Relaxed surfaces of PaB12 (P63/mmc)

Miller indices refer to the conventional cell with roughly a = 5.3 Å, c = 8.7 Å. A slab's termination, or an adsorbate's site, needn't be the most stable one. Unless it was free, the lattice is the bulk crystal's, which may come from another functional.

A (11-24) slab (168 B and 14 Pa atoms), relaxed in r2SCAN:
182
Lattice="9.1972 0 0 0 13.6797 0 0 0 27.7204" pbc="T T F"
B 2.955 1.727 7.83
B 6.071 8.384 7.847
B 2.222 3.385 7.863
B 2.071 0.496 8.454
B 3.944 0.623 8.515
B 0.711 3.564 8.468
B 2.042 4.871 8.497
B 5.154 7.318 8.543
B 7.083 7.331 8.507
B 8.591 10.128 8.566
B 7.326 9.112 8.729
B 1.711 2.165 8.933
B 6.842 4.451 8.959
Pa 4.727 10.209 9.001
Pa 4.531 3.468 9.081
B 0.692 10.902 9.145
B 2.419 11.142 9.052
B 8.549 4.188 9.188
B 7.672 5.944 9.238
B 1.58 12.755 9.209
B 1.612 6.305 9.352
B 2.404 8.097 9.435
B 4.604 12.982 9.385
B 4.554 6.097 9.513
B 6.551 1.64 9.691
B 7.211 3.094 9.836
B 2.016 9.723 9.792
B 7.645 12.744 9.776
B 5.049 0.96 9.892
B 3.034 5.357 9.918
B 4.064 7.792 9.893
B 6.083 12.284 9.907
B 6.081 5.537 10.02
B 0.062 5.59 10.023
B 0.02 12.319 9.969
B 3.129 12.344 9.968
B 6.717 9.303 10.41
B 6.664 0.217 10.508
B 2.423 2.412 10.593
B 2.668 6.901 10.592
Pa 0 8.17 10.631
Pa 9.162 1.369 10.682
B 4.037 1.754 11.032
B 5.13 8.608 10.979
B 3.024 10.765 10.952
B 6.199 10.933 11.018
B 9.194 10.889 10.977
B 3.013 4.045 11.082
B 6.169 3.964 11.069
B 0.021 4.146 11.071
B 7.216 6.381 11.086
B 2.019 13.168 11.066
B 2.53 1.001 11.62
B 7.684 3.334 11.631
B 1.494 3.475 11.631
B 6.685 7.919 11.57
B 1.55 10.109 11.575
B 4.54 10.166 11.591
B 7.703 10.238 11.569
B 4.65 3.338 11.664
B 8.739 5.725 11.703
B 0.504 12.486 11.68
B 7.145 0.369 12.159
B 7.173 4.959 12.191
B 2.121 7.175 12.164
B 2.063 11.739 12.152
Pa 4.604 12.98 12.208
Pa 4.644 6.126 12.268
B 4.632 1.984 12.731
B 7.638 1.999 12.733
B 0.552 6.545 12.732
B 1.585 8.8 12.7
B 4.6 8.829 12.692
B 8.713 13.344 12.724
B 1.555 1.986 12.795
B 2.554 4.318 12.811
B 7.693 8.841 12.796
B 6.674 11.147 12.751
B 3.098 8.18 13.237
B 0.064 1.28 13.314
B 3.034 1.279 13.328
B 6.132 1.331 13.261
B 4.118 3.616 13.349
B 2.083 5.825 13.33
B 6.208 8.128 13.318
B 9.167 8.124 13.327
B 5.113 10.463 13.288
B 7.146 12.66 13.273
B 6.663 5.134 13.799
Pa 0.011 10.847 13.828
B 2.573 11.977 13.768
Pa 0.011 4.053 13.892
B 6.663 9.766 13.921
B 2.573 2.922 13.952
B 7.146 2.24 14.447
B 5.113 4.436 14.433
B 6.208 6.772 14.402
B 9.167 6.776 14.394
B 2.083 9.075 14.39
B 4.118 11.284 14.371
B 0.064 13.62 14.407
B 3.034 13.62 14.393
B 3.098 6.72 14.483
B 6.132 13.569 14.459
B 7.693 6.059 14.925
B 2.554 10.582 14.909
B 1.555 12.914 14.925
B 8.713 1.556 14.997
B 6.674 3.753 14.969
B 1.585 6.1 15.021
B 4.6 6.07 15.028
B 0.552 8.355 14.989
B 4.632 12.915 14.99
B 7.638 12.901 14.987
Pa 4.604 1.92 15.512
Pa 4.644 8.774 15.452
B 7.173 9.941 15.53
B 7.145 0.851 15.562
B 2.063 3.161 15.568
B 2.121 7.725 15.557
B 0.504 2.414 16.041
B 8.739 9.174 16.018
B 2.53 0.219 16.1
B 4.54 4.734 16.129
B 1.55 4.791 16.145
B 1.494 11.425 16.09
B 4.65 11.562 16.057
B 7.684 11.566 16.089
B 7.703 4.662 16.151
B 6.685 6.981 16.151
B 7.216 8.519 16.634
B 0.021 10.754 16.65
B 3.013 10.855 16.639
B 2.019 1.732 16.655
B 6.199 3.967 16.702
B 9.194 4.011 16.744
B 5.13 6.291 16.741
B 6.169 10.936 16.652
B 4.037 13.145 16.688
B 3.024 4.135 16.769
Pa 9.162 13.531 17.038
Pa 0 6.729 17.089
B 2.668 7.999 17.128
B 2.423 12.488 17.128
B 6.664 1.003 17.213
B 6.717 5.597 17.311
B 0.062 9.31 17.698
B 6.081 9.363 17.701
B 5.049 0.26 17.828
B 0.02 2.581 17.752
B 3.129 2.556 17.752
B 6.083 2.616 17.813
B 4.064 7.108 17.828
B 3.034 9.543 17.803
B 7.645 2.156 17.944
B 2.016 5.176 17.928
B 7.211 11.806 17.884
B 6.551 13.26 18.03
B 4.554 8.803 18.207
B 4.604 1.918 18.336
B 2.404 6.803 18.285
B 1.612 8.595 18.369
B 1.58 2.144 18.511
B 7.672 8.956 18.482
B 8.549 10.712 18.532
B 0.692 3.998 18.575
Pa 4.531 11.432 18.64
B 2.419 3.758 18.668
Pa 4.727 4.691 18.719
B 6.842 10.449 18.762
B 1.711 12.735 18.788
B 7.326 5.788 18.992
B 3.944 0.597 19.206
B 8.591 4.772 19.155
B 5.154 7.582 19.177
B 7.083 7.569 19.214
B 2.042 10.029 19.223
B 2.071 0.724 19.267
B 0.711 11.336 19.253
B 6.071 6.516 19.873
B 2.222 11.515 19.857
B 2.955 13.172 19.891

A (11-21) slab (120 B and 10 Pa atoms), relaxed in r2SCAN:
130
Lattice="9.1972 0 0 4.5986 9.022 0 0 0 29.0804" pbc="T T F"
B 3.124 1.234 8.159
B 7.332 8.59 8.418
B 1.47 0.711 8.547
B 4.314 0.329 8.557
B 10.842 3.917 8.777
B 2.192 2.326 8.903
B 9.29 4.763 8.941
B 9.843 6.349 8.877
Pa 4.733 7.451 9.007
B 8.845 7.763 9.007
B 6.106 5.351 9.146
B 2.996 5.059 9.153
B 6.183 3.704 9.464
B 11.47 6.548 9.461
B 7.634 4.647 9.614
B 3.967 1.668 9.729
B 4.614 4.647 9.715
B 10.684 5.092 10.01
B 7.291 7.772 10.026
Pa 9.147 2.378 10.107
B 4.739 0.047 10.212
B 4.927 2.978 10.207
B 1.605 0.103 10.317
B 7.724 0.271 10.392
B 6.83 6.215 10.405
B 2.368 1.647 10.698
B 11.897 7.607 10.702
B 6.534 2.942 11.106
B 5.214 5.849 11.11
B 10.783 8.95 11.095
B 3.112 0.084 11.158
B 4.75 8.832 11.204
B 7.077 1.406 11.529
B 4.508 4.202 11.474
Pa 9.259 6.697 11.48
B 4.216 7.185 11.544
B 7.63 4.276 11.584
B 10.714 4.476 11.64
B 1.914 2.726 11.937
B 6.744 5.724 12.07
B 8.657 1.019 12.351
B 9.119 4.005 12.426
B 3.033 4.059 12.351
B 6.127 4.109 12.435
B 11.84 7.045 12.434
Pa 4.584 1.746 12.626
B 9.628 2.337 12.812
B 4.675 8.362 12.838
B 7.671 8.531 12.822
B 11.337 5.517 12.912
B 10.765 8.434 12.887
B 7.114 0.865 13.27
B 7.223 6.81 13.254
B 6.18 8.21 13.638
B 2.023 2.166 13.674
B 9.733 5.196 13.681
B 9.27 8.197 13.714
B 12.263 8.224 13.719
Pa 4.616 5.89 13.929
B 2.563 0.631 14.114
B 9.124 3.52 14.074
B 6.155 3.58 14.095
B 8.752 6.505 14.134
B 3.047 3.569 14.167
B 6.665 1.911 14.478
B 11.263 4.98 14.602
B 4.154 0.387 14.947
B 7.646 3.323 14.914
B 10.754 3.312 14.985
B 4.526 3.372 15.007
B 7.162 6.261 14.967
Pa 9.215 1.002 15.152
B 5.134 1.695 15.4
B 6.622 4.726 15.406
B 6.18 7.704 15.443
B 9.27 7.717 15.367
B 12.263 7.69 15.362
B 2.624 0.082 15.826
B 11.712 6.027 15.811
B 6.738 1.375 16.168
B 10.765 7.48 16.193
B 4.675 7.552 16.242
B 5.029 4.555 16.268
B 7.671 7.382 16.258
Pa 9.182 5.146 16.454
B 1.528 2.783 16.645
B 11.84 8.869 16.646
B 7.632 2.832 16.729
B 4.52 2.887 16.655
B 4.059 5.873 16.729
B 2.146 1.168 17.01
B 6.512 4.166 17.143
B 6.115 2.416 17.44
B 3.031 2.615 17.497
B 13.413 8.729 17.537
Pa 4.66 0.195 17.601
B 9.107 2.69 17.607
B 11.676 5.486 17.551
B 7.711 6.808 17.922
B 4.75 7.082 17.876
B 0.615 1.043 17.97
B 11.133 3.95 17.974
B 10.783 6.964 17.985
B 6.967 5.245 18.383
B 11.897 8.307 18.379
B 2.232 0.676 18.675
B 12.322 6.621 18.689
B 6.204 6.789 18.764
B 9.525 3.914 18.873
B 9.337 6.845 18.869
Pa 4.548 4.514 18.973
B 6.086 1.799 19.07
B 7.291 8.142 19.055
B 9.212 2.245 19.365
B 8.566 5.224 19.351
B 3.035 2.245 19.467
B 6.871 0.344 19.619
B 10.781 3.188 19.616
B 1.508 1.54 19.934
B 7.594 1.833 19.927
B 4.691 2.129 20.14
B 8.845 8.151 20.074
Pa 4.733 8.463 20.073
B 5.244 0.543 20.203
B 6.79 4.565 20.177
B 6.243 2.975 20.303
B 6.069 6.181 20.534
B 8.913 6.563 20.523
B 7.332 7.324 20.662
B 7.722 5.657 20.922

A (11-23) slab (144 B and 12 Pa atoms), relaxed in r2SCAN with the first 63 atoms held:
156
Lattice="9.1972 0 0 4.5986 11.7384 0 0 0 27.6043" pbc="T T F"
B 7.146 1.479 11.71
B 4.554 5.332 11.71
B 10.777 5.334 11.708
B 7.662 5.387 11.651
B 7.146 9.24 11.651
Pa 4.599 8.135 11.852
B 6.65 3.054 11.994
B 4.643 10.939 11.994
B 7.618 10.937 11.996
B 11.248 7.03 12.053
B 10.732 10.884 12.053
B 8.701 8.631 12.31
B 8.701 0.87 12.369
B 2.051 2.47 12.626
B 6.133 10.355 12.626
B 6.65 6.447 12.685
B 9.242 10.3 12.685
B 12.216 10.302 12.683
Pa 4.599 1.365 12.827
B 7.146 0.261 13.028
B 7.662 4.114 13.028
B 4.554 4.169 12.969
B 10.777 4.167 12.971
B 7.146 8.022 12.969
B 9.694 1.861 13.285
B 5.095 5.838 13.344
B 3.064 3.585 13.601
B 11.745 7.439 13.601
B 6.178 3.532 13.658
B 9.152 3.53 13.66
B 7.146 11.415 13.66
Pa 9.197 6.334 13.802
B 2.051 1.252 13.944
B 9.242 9.137 13.944
B 12.216 9.135 13.947
B 6.65 5.229 14.004
B 6.133 9.082 14.003
B 4.102 6.829 14.26
B 8.701 10.806 14.319
B 6.65 0.669 14.576
B 2.051 4.646 14.635
B 4.643 8.499 14.635
B 7.618 8.501 14.633
B 10.732 8.554 14.576
Pa 4.599 11.302 14.777
B 6.178 2.365 14.922
B 9.152 2.367 14.919
B 2.548 6.22 14.919
B 3.064 2.312 14.979
B 7.146 10.197 14.979
B 5.095 0.06 15.235
B 9.694 4.036 15.294
B 1.58 1.731 15.608
B 4.554 1.729 15.611
B 7.662 1.784 15.551
B 7.146 5.637 15.551
B 11.745 9.614 15.61
Pa 4.599 4.532 15.752
B 4.643 7.336 15.894
B 7.618 7.333 15.897
B 11.248 11.189 15.895
B 2.051 3.427 15.954
B 10.732 7.281 15.954
B 7.271 5.436 8.131
Pa 9.035 0.152 8.234
B 9.097 2.989 8.181
B 6.357 6.853 8.229
B 3.089 2.233 8.341
B 8.747 4.638 8.274
B 2.148 0.807 8.417
B 7.324 11.002 8.371
B 6.169 2.711 8.506
B 1.431 2.31 8.571
B 4.677 2.107 8.688
B 7.689 2.207 8.727
B 6.764 9.5 8.678
B 3.767 0.507 8.776
B 4.769 7.684 8.916
B 7.146 3.951 9.043
B 11.483 5.9 9.024
B 7.545 7.859 9.045
Pa 4.684 5.063 9.14
B 10.657 7.33 9.184
B 9.778 5.666 9.259
B 5.145 9.327 9.338
B 3.166 7.236 9.437
B 9.049 7.276 9.717
B 11.798 11.02 9.653
B 2.478 3.135 9.807
B 6.206 7.12 9.911
B 7.58 1.017 10.027
Pa 9.19 9.962 10.036
B 1.477 1.043 10.081
B 4.701 0.977 10.085
B 2.082 4.689 10.113
B 6.632 8.761 10.19
B 4.141 10.366 10.271
B 4.082 2.638 10.389
B 6.138 0.34 10.707
B 3.061 0.374 10.669
B 9.219 0.359 10.704
B 6.666 4.255 10.683
B 11.306 8.215 10.687
B 11.757 9.823 10.948
Pa 9.167 3.239 10.994
B 3.028 5.925 10.999
B 9.117 6.004 10.972
B 2.535 1.991 11.099
B 6.155 5.934 11.087
B 5.078 3.658 11.32
B 9.684 7.664 11.357
B 8.696 4.991 16.243
B 4.063 8.983 16.317
B 6.611 2.886 16.545
B 6.605 10.653 16.496
B 6.157 6.745 16.61
B 9.251 6.664 16.604
B 3.002 6.762 16.612
Pa 9.205 9.413 16.576
B 4.535 0.493 16.8
B 7.083 4.439 16.834
B 1.608 0.549 16.933
B 7.701 0.485 16.891
B 11.638 8.437 16.97
B 5.109 9.964 17.226
B 2.773 3.928 17.424
B 5.184 1.966 17.501
B 7.101 7.96 17.518
B 4.58 11.636 17.508
B 7.762 11.555 17.518
Pa 9.239 2.674 17.603
B 6.112 0.216 17.683
B 6.901 1.743 17.713
B 6.71 9.533 17.834
B 9.362 5.397 17.905
B 2.974 5.615 17.891
B 6.026 5.328 17.973
B 4.119 3.089 18.293
B 7.713 5.25 18.329
B 10.832 4.719 18.434
B 4.38 4.752 18.357
B 8.562 6.955 18.357
Pa 4.466 7.631 18.449
B 6.811 6.675 18.509
B 11.025 9.003 18.554
B 0.966 0.381 18.796
B 10.742 10.707 18.805
B 2.425 3.189 18.9
B 7.873 10.36 18.944
B 4.591 10.52 18.922
B 12.238 9.986 19.11
B 2.627 0.117 19.218
B 2.04 1.631 19.166
B 9.34 8.139 19.166
B 9.516 9.702 19.306
B 6.224 10.489 19.32
